Computed properties of As10Te3 (R-3m)

As10Te3 was derived from Bi10Te3 (R-3m; itself a constructed crystal) by replacing Bi by As.

Method
We optimised the atoms and lattice with plane-wave r2SCAN+D3(BJ) in VASP, keeping the symmetry.

Computing times, on virtual CPUs of a shared Intel Xeon server
Method | k-points | One run
r2SCAN+D3(BJ) (VASP) | 9×9×9 | 6.3 min on 16 CPUs
One run is the wall time to compute the 13-atom cell from scratch, at fixed geometry with those k-points, plus any analysis of its bands, orbitals and charges, which differs between methods.

The density of states is a broadened average over interpolated bands, and can be 20% or more from the value at the Fermi level itself.

Structure
The crystal is trigonal (R-3m). Its primitive cell in fractional coordinates:
a, b, c = 3.86, 3.86, 24.048 Å; α, β, γ = 90°, 94.6°, 120°
Te 0 0 0
Te 0.766 0.383 0.1491
Te 0.234 0.617 0.8509
As 0.1744 0.0872 0.2616
As 0.8256 0.9128 0.7384
As 0.3034 0.1517 0.4552
As 0.6966 0.8483 0.5448
As 0.4575 0.2287 0.6862
As 0.5425 0.7713 0.3138
As 0.6133 0.3066 0.9199
As 0.3867 0.6934 0.0801
As 0.9356 0.4678 0.4034
As 0.0644 0.5322 0.5966

Properties
Property | r2SCAN+D3(BJ)
Formation energy (eV/atom) | 0.039
Volume per atom (Å³) | 23.76
Density of states within 0.4 eV of E_F (states/eV per atom) | 0.17

It has no band gap in r2SCAN+D3(BJ), and the states at the Fermi level are mainly As p.

Stability
In r2SCAN+D3(BJ) it is unstable against its elements.